Relaxed surfaces of VCu2AuSe4 (P-42m)

Miller indices refer to the conventional cell with roughly a = 5.6 Å, c = 6.0 Å. A slab's termination, or an adsorbate's site, needn't be the most stable one. Unless it was free, the lattice is the bulk crystal's, which may come from another functional.

A (001) slab (6 Au, 12 Cu, 24 Se and 6 V atoms), relaxed in r2SCAN:
48
Lattice="7.9736 0 0 0 7.9736 0 0 0 32.2236" pbc="T T F"
Au 0 0 7.592
Se 0 2.07 8.926
Se 3.987 2.147 8.857
Se 3.987 5.827 8.857
Se 0 5.904 8.926
Cu 2.029 1.997 10.196
Cu 5.945 1.997 10.196
V 3.987 3.987 10.245
Cu 2.029 5.977 10.196
Cu 5.945 5.977 10.196
V 0 0 10.25
Se 1.978 0 11.507
Se 5.995 0 11.507
Se 1.99 3.987 11.542
Se 5.983 3.987 11.542
Au 0 0 13.16
Au 3.987 3.987 13.174
Se 0 1.981 14.803
Se 3.987 2.009 14.813
Se 0 5.992 14.803
Se 3.987 5.965 14.813
V 0 0 16.107
Cu 1.991 1.995 16.112
Cu 5.982 1.995 16.112
V 3.987 3.987 16.117
Cu 1.991 5.978 16.112
Cu 5.982 5.978 16.112
Se 1.978 0 17.411
Se 5.996 0 17.411
Se 2.006 3.987 17.421
Se 5.968 3.987 17.421
Au 0 0 19.049
Au 3.987 3.987 19.063
Se 0 1.997 20.682
Se 3.987 2.009 20.717
Se 0 5.977 20.682
Se 3.987 5.965 20.717
V 0 0 21.978
Cu 1.99 1.958 22.027
Cu 5.984 1.958 22.027
V 3.987 3.987 21.973
Cu 1.99 6.016 22.027
Cu 5.984 6.016 22.027
Se 1.917 3.987 23.297
Se 6.057 3.987 23.297
Se 1.84 0 23.367
Se 6.134 0 23.367
Au 3.987 3.987 24.631

A (001) slab (3 Au, 6 Cu, 12 Se and 3 V atoms), relaxed in r2SCAN with the first 11 atoms held:
24
Lattice="5.6382 0 0 0 5.6382 0 0 0 30.5835" pbc="T T F"
Se 1.4 1.4 11.528
Se 4.238 4.238 11.528
Au 0 0 13.168
Se 4.238 1.4 14.808
Se 1.4 4.238 14.808
V 0 0 16.112
Cu 2.819 0 16.112
Cu 0 2.819 16.112
Se 1.4 1.4 17.416
Se 4.238 4.238 17.416
Au 0 0 19.056
Au 0 0 7.528
Se 4.187 1.451 8.891
Se 1.451 4.187 8.891
Cu 2.819 0 10.204
Cu 0 2.819 10.204
V 0 0 10.256
Se 4.22 1.418 20.681
Se 1.418 4.22 20.681
V 0 0 21.951
Cu 2.819 0 22.035
Cu 0 2.819 22.035
Se 1.297 1.297 23.331
Se 4.341 4.341 23.331

A (100) slab (6 Au, 12 Cu, 24 Se and 6 V atoms), relaxed in r2SCAN:
48
Lattice="8.1521 0 0 0.353 8.1444 0 0 0 31.4746" pbc="T T F"
Cu 0 0 7.612
Se 4.32 2.242 8.649
Se 4.185 5.902 8.649
Se 8.14 1.972 8.732
Se 0.365 6.172 8.732
Au 2.235 1.954 10.067
Cu 6.175 2.047 10.107
V 4.253 4.072 10.079
Cu 2.33 6.097 10.107
Au 6.27 6.191 10.067
V 0 0 10.155
Se 6.239 0.129 11.517
Se 6.173 4 11.49
Se 2.332 4.145 11.49
Se 2.266 8.016 11.517
Cu 0 0 12.937
Cu 4.253 4.072 12.902
Se 8.135 1.915 14.347
Se 4.289 2.161 14.329
Se 4.217 5.983 14.329
Se 0.37 6.229 14.347
V 0 0 15.747
Au 2.149 2.013 15.737
Cu 6.205 2.039 15.737
V 4.253 4.072 15.728
Cu 2.3 6.106 15.737
Au 6.356 6.132 15.737
Se 6.245 0.119 17.146
Se 6.165 3.972 17.128
Se 2.34 4.173 17.128
Se 2.26 8.026 17.146
Cu 4.253 4.072 18.538
Cu 0 0 18.573
Se 8.163 1.921 19.984
Se 4.298 2.156 19.958
Se 4.207 5.989 19.958
Se 0.342 6.223 19.984
V 4.253 4.072 21.319
V 0 0 21.395
Au 2.204 1.923 21.408
Cu 6.212 2.009 21.367
Cu 2.293 6.136 21.367
Au 6.301 6.221 21.408
Se 6.223 3.975 22.743
Se 2.282 4.169 22.743
Se 6.327 0.146 22.825
Se 2.178 7.998 22.825
Cu 4.253 4.072 23.863

A (111) slab (4 Au, 8 Cu, 16 Se and 4 V atoms), relaxed in r2SCAN with the first 16 atoms held:
32
Lattice="7.9736 0 0 3.9868 7.1107 0 0 0 26.1142" pbc="T T F"
Au 3.987 0.202 10.581
Cu 5.98 3.758 10.581
Cu 9.967 3.758 10.581
Se 3.987 4.83 11.324
Se 7.974 4.845 11.301
Se 2.007 1.56 11.501
Se 5.966 1.56 11.501
V 3.987 2.64 12.232
Cu 1.993 1.522 13.882
Cu 5.98 1.522 13.882
Au 3.987 5.078 13.882
Se 3.987 2.61 14.602
Se 7.974 2.594 14.625
Se 5.966 6.436 14.802
Se 9.981 6.436 14.802
V 7.974 0.405 15.533
Se 3.987 7.042 6.776
Au 7.974 2.194 7.71
Cu 5.868 6.074 7.677
Cu 10.079 6.074 7.677
Se 7.974 7.066 8.009
Se 6.009 3.784 8.196
Se 9.939 3.784 8.196
V 7.974 4.868 8.924
Au 7.974 2.845 17.181
Cu 5.98 6.389 17.19
Cu 9.967 6.389 17.19
Se 7.974 0.373 17.895
Se 3.987 0.327 18.048
Se 6.01 4.209 18.211
Se 9.937 4.209 18.211
V 7.974 5.259 18.672

A (112) slab (5 Au, 10 Cu, 20 Se and 5 V atoms), relaxed in r2SCAN with the first 16 atoms held:
40
Lattice="7.9736 0 0 0 9.9119 0 0 0 25.2171" pbc="T T F"
Se 0 5.864 10.705
Se 3.987 5.887 10.689
V 0 3.497 10.832
Au 3.987 8.453 10.832
Cu 1.993 1.894 12.016
Cu 5.98 1.894 12.016
Se 2.007 9.428 12.152
Se 5.966 9.428 12.152
Se 0 2.68 13.057
Se 3.987 2.657 13.074
V 3.987 0.29 13.201
Au 0 5.246 13.201
Cu 1.993 8.599 14.385
Cu 5.98 8.599 14.385
Se 1.98 6.22 14.52
Se 5.994 6.22 14.52
Se 0 9.503 7.103
Se 2.105 5.998 7.392
Se 5.868 5.998 7.392
Cu 1.864 8.297 7.713
Cu 6.109 8.297 7.713
Se 3.987 9.149 8.358
V 3.987 6.767 8.48
Au 0 1.384 8.759
Cu 1.986 5.114 9.592
Cu 5.988 5.114 9.592
Se 1.941 2.708 9.765
Se 6.033 2.708 9.765
Se 0 9.442 15.367
Se 3.987 9.382 15.428
V 0 6.979 15.54
Au 3.987 2.038 15.564
Cu 1.996 5.395 16.765
Cu 5.978 5.395 16.765
Se 2.012 2.987 16.989
Se 5.961 2.987 16.989
Au 0 8.582 17.67
V 3.987 3.83 17.75
Se 0 6.119 17.84
Se 3.987 6.097 17.934
